Relaxed surfaces of Cr5B4 (P42/mmc)

Miller indices refer to the conventional cell with roughly a = 2.9 Å, c = 18.7 Å. A slab's termination, or an adsorbate's site, needn't be the most stable one. Unless it was free, the lattice is the bulk crystal's, which may come from another functional.

A (001) slab (8 B and 10 Cr atoms), relaxed in RPBE with the first 11 atoms held:
18
Lattice="2.9227 0 0 0 2.9227 0 0 0 31.5008" pbc="T T F"
B 1.461 0 10.359
Cr 0 1.461 10.993
Cr 1.461 0 12.654
B 0 1.461 13.288
B 0 0 14.294
Cr 1.461 1.461 14.994
Cr 0 0 16.507
Cr 1.461 1.461 18.02
B 0 0 18.72
B 0 1.461 19.726
Cr 1.461 0 20.36
Cr 0 0 7.215
Cr 1.461 1.461 8.603
B 0 0 9.356
Cr 0 1.461 21.99
B 1.461 0 22.67
B 0 0 23.727
Cr 1.461 1.461 24.191

A (001) slab with O added as an adsorbate (32 B, 40 Cr and 1 O atoms), relaxed in RPBE with the first 56 atoms held:
73
Lattice="5.8453 0 0 0 5.8453 0 0 0 31.5008" pbc="T T F"
Cr 1.461 1.461 6.06
Cr 4.384 1.461 6.06
Cr 1.461 4.384 6.06
Cr 4.384 4.384 6.06
B 0 0 6.524
B 2.923 0 6.524
B 0 2.923 6.524
B 2.923 2.923 6.524
B 1.461 0 7.58
B 4.384 0 7.58
B 1.461 2.923 7.58
B 4.384 2.923 7.58
Cr 0 1.461 8.261
Cr 2.923 1.461 8.261
Cr 0 4.384 8.261
Cr 2.923 4.384 8.261
Cr 1.461 0 9.891
Cr 4.384 0 9.891
Cr 1.461 2.923 9.891
Cr 4.384 2.923 9.891
B 0 1.461 10.524
B 2.923 1.461 10.524
B 0 4.384 10.524
B 2.923 4.384 10.524
B 0 0 11.53
B 2.923 0 11.53
B 0 2.923 11.53
B 2.923 2.923 11.53
Cr 1.461 1.461 12.23
Cr 4.384 1.461 12.23
Cr 1.461 4.384 12.23
Cr 4.384 4.384 12.23
Cr 0 0 13.744
Cr 2.923 0 13.744
Cr 0 2.923 13.744
Cr 2.923 2.923 13.744
Cr 1.461 1.461 15.257
Cr 4.384 1.461 15.257
Cr 1.461 4.384 15.257
Cr 4.384 4.384 15.257
B 0 0 15.957
B 2.923 0 15.957
B 0 2.923 15.957
B 2.923 2.923 15.957
B 0 1.461 16.963
B 2.923 1.461 16.963
B 0 4.384 16.963
B 2.923 4.384 16.963
Cr 1.461 0 17.597
Cr 4.384 0 17.597
Cr 1.461 2.923 17.597
Cr 4.384 2.923 17.597
Cr 0 1.461 19.258
Cr 2.923 1.461 19.258
Cr 0 4.384 19.258
Cr 2.923 4.384 19.258
B 1.461 0.004 19.894
B 4.384 0.001 19.889
B 1.461 2.918 19.894
B 4.384 2.921 19.889
B 0.003 0.012 20.898
B 2.92 0.012 20.897
B 0.003 2.911 20.898
B 2.92 2.911 20.897
Cr 4.384 1.461 21.624
Cr 1.461 4.384 21.619
Cr 4.383 4.384 21.567
Cr 1.462 1.461 21.678
Cr 2.927 3.014 23.051
Cr 5.841 3.018 23.051
Cr 5.839 5.748 23.051
Cr 2.928 5.753 23.051
O 4.382 4.383 23.623

A (001) slab with O added as an adsorbate (32 B, 40 Cr and 1 O atoms), relaxed in RPBE with the first 56 atoms held:
73
Lattice="5.8453 0 0 0 5.8453 0 0 0 31.5008" pbc="T T F"
Cr 1.461 1.461 6.06
Cr 4.384 1.461 6.06
Cr 1.461 4.384 6.06
Cr 4.384 4.384 6.06
B 0 0 6.524
B 2.923 0 6.524
B 0 2.923 6.524
B 2.923 2.923 6.524
B 1.461 0 7.58
B 4.384 0 7.58
B 1.461 2.923 7.58
B 4.384 2.923 7.58
Cr 0 1.461 8.261
Cr 2.923 1.461 8.261
Cr 0 4.384 8.261
Cr 2.923 4.384 8.261
Cr 1.461 0 9.891
Cr 4.384 0 9.891
Cr 1.461 2.923 9.891
Cr 4.384 2.923 9.891
B 0 1.461 10.524
B 2.923 1.461 10.524
B 0 4.384 10.524
B 2.923 4.384 10.524
B 0 0 11.53
B 2.923 0 11.53
B 0 2.923 11.53
B 2.923 2.923 11.53
Cr 1.461 1.461 12.23
Cr 4.384 1.461 12.23
Cr 1.461 4.384 12.23
Cr 4.384 4.384 12.23
Cr 0 0 13.744
Cr 2.923 0 13.744
Cr 0 2.923 13.744
Cr 2.923 2.923 13.744
Cr 1.461 1.461 15.257
Cr 4.384 1.461 15.257
Cr 1.461 4.384 15.257
Cr 4.384 4.384 15.257
B 0 0 15.957
B 2.923 0 15.957
B 0 2.923 15.957
B 2.923 2.923 15.957
B 0 1.461 16.963
B 2.923 1.461 16.963
B 0 4.384 16.963
B 2.923 4.384 16.963
Cr 1.461 0 17.597
Cr 4.384 0 17.597
Cr 1.461 2.923 17.597
Cr 4.384 2.923 17.597
Cr 0 1.461 19.258
Cr 2.923 1.461 19.258
Cr 0 4.384 19.258
Cr 2.923 4.384 19.258
B 1.461 0 19.895
B 4.384 0 19.896
B 1.461 2.923 19.896
B 4.384 2.923 19.904
B 0.001 0 20.912
B 2.922 0 20.912
B 2.924 2.923 20.915
B 5.844 2.923 20.915
Cr 4.384 1.434 21.573
Cr 1.461 1.452 21.6
Cr 1.461 4.394 21.6
Cr 4.384 4.411 21.573
Cr 0.325 2.923 23.086
Cr 2.597 2.923 23.086
Cr 3.233 0 23.184
Cr 5.535 0 23.184
O 4.384 0 24.582

A (001) slab (32 B and 40 Cr atoms), relaxed in RPBE with the first 56 atoms held:
72
Lattice="5.8453 0 0 0 5.8453 0 0 0 31.5008" pbc="T T F"
Cr 1.461 1.461 6.06
Cr 4.384 1.461 6.06
Cr 1.461 4.384 6.06
Cr 4.384 4.384 6.06
B 0 0 6.524
B 2.923 0 6.524
B 0 2.923 6.524
B 2.923 2.923 6.524
B 1.461 0 7.58
B 4.384 0 7.58
B 1.461 2.923 7.58
B 4.384 2.923 7.58
Cr 0 1.461 8.261
Cr 2.923 1.461 8.261
Cr 0 4.384 8.261
Cr 2.923 4.384 8.261
Cr 1.461 0 9.891
Cr 4.384 0 9.891
Cr 1.461 2.923 9.891
Cr 4.384 2.923 9.891
B 0 1.461 10.524
B 2.923 1.461 10.524
B 0 4.384 10.524
B 2.923 4.384 10.524
B 0 0 11.53
B 2.923 0 11.53
B 0 2.923 11.53
B 2.923 2.923 11.53
Cr 1.461 1.461 12.23
Cr 4.384 1.461 12.23
Cr 1.461 4.384 12.23
Cr 4.384 4.384 12.23
Cr 0 0 13.744
Cr 2.923 0 13.744
Cr 0 2.923 13.744
Cr 2.923 2.923 13.744
Cr 1.461 1.461 15.257
Cr 4.384 1.461 15.257
Cr 1.461 4.384 15.257
Cr 4.384 4.384 15.257
B 0 0 15.957
B 2.923 0 15.957
B 0 2.923 15.957
B 2.923 2.923 15.957
B 0 1.461 16.963
B 2.923 1.461 16.963
B 0 4.384 16.963
B 2.923 4.384 16.963
Cr 1.461 0 17.597
Cr 4.384 0 17.597
Cr 1.461 2.923 17.597
Cr 4.384 2.923 17.597
Cr 0 1.461 19.258
Cr 2.923 1.461 19.258
Cr 0 4.384 19.258
Cr 2.923 4.384 19.258
B 1.461 0 19.899
B 4.384 0 19.894
B 1.461 2.923 19.894
B 4.384 2.923 19.899
B 0.002 0 20.906
B 2.921 0 20.906
B 2.924 2.923 20.907
B 5.844 2.923 20.907
Cr 1.461 1.47 21.605
Cr 4.384 1.453 21.607
Cr 1.461 4.376 21.605
Cr 4.384 4.392 21.607
Cr 3.203 0 23.075
Cr 5.565 0 23.075
Cr 0.282 2.923 23.074
Cr 2.641 2.923 23.074
